Computed properties of W2V3 (Fmmm)

W2V3 was derived from Ta2Nb3 (Fmmm; itself a constructed crystal) by replacing Nb by V, then replacing Ta by W.

How was it computed?
Structure relaxed by r2SCAN in our DFT code. Also run on that structure: RPA@r2SCAN (VASP). Relaxed separately: the hybrid HSE06 (our DFT code) and PBEsol (our DFT code).

Computing times, on virtual CPUs of a shared AMD EPYC server
Method | k-points | One run
r2SCAN (our DFT code) | 14×14×14 | 2 min on 1 CPU
r2SCAN (VASP) | 14×14×14 | not given
PBEsol (our DFT code) | 14×14×14 | 87 s on 1 CPU
r2SCAN-L (VASP) | 14×14×14 | not given
r2SCAN+SOC (our DFT code) | 14×14×14 | 68 s on 4 CPUs
HSE06 (our DFT code) | 11×11×11 | 41 s on 12 CPUs
RPA@r2SCAN (VASP) | n/a | not given
One run is the wall time to compute the 5-atom cell from scratch, at fixed geometry with those k-points, plus any analysis of its bands, orbitals and charges, which differs between methods. The RPA's time for a cell covers about twenty starts of its program, on the primitive cell and several k-meshes, which count as one run.

The RPA's numerical error is about 5 meV per atom in a crystal with a clear gap and 15 in one without, or at times three times that, so it doesn't resolve smaller differences. HSE06 tends to make a metal's bands too wide and its moments too large, so a GGA is often nearer to measurement. The density of states is a broadened average over interpolated bands, and can be 20% or more from the value at the Fermi level itself.

Where are the atoms?
The crystal is orthorhombic (Fmmm). Its primitive cell in POSCAR format:
W2V3
1.0
1.548 2.2044 0
-1.548 2.2044 0
1.548 0 10.5238
V W
3 2
Direct
0 0 0
0.5938 0.4062 0.8123
0.4062 0.5938 0.1877
0.8036 0.1964 0.3927
0.1964 0.8036 0.6073

What does the calculation predict?
Property | Method and value
Formation energy (eV/atom) | r2SCAN gives −0.029, HSE06 gives −0.040, PBEsol gives −0.028, RPA@r2SCAN gives 0.001
Volume per atom (Å³) | r2SCAN gives 14.36, HSE06 gives 14.21, PBEsol gives 14.10
Bulk modulus (GPa) | PBEsol gives 243
Density of states at E_F (states/eV per atom) | r2SCAN gives 0.99, HSE06 gives 0.75, PBEsol gives 0.99
Shear modulus (GPa) | PBEsol gives 89
Debye temperature from elasticity (K) | PBEsol gives 373
Highest phonon at Γ (cm⁻¹) | r2SCAN gives 277, HSE06 gives 300, PBEsol gives 272

It has no band gap in r2SCAN, and the states at the Fermi level are mainly V d. It has none in HSE06 either.

What is known of its stability?
At 0 K, r2SCAN finds no imaginary vibration at the zone centre.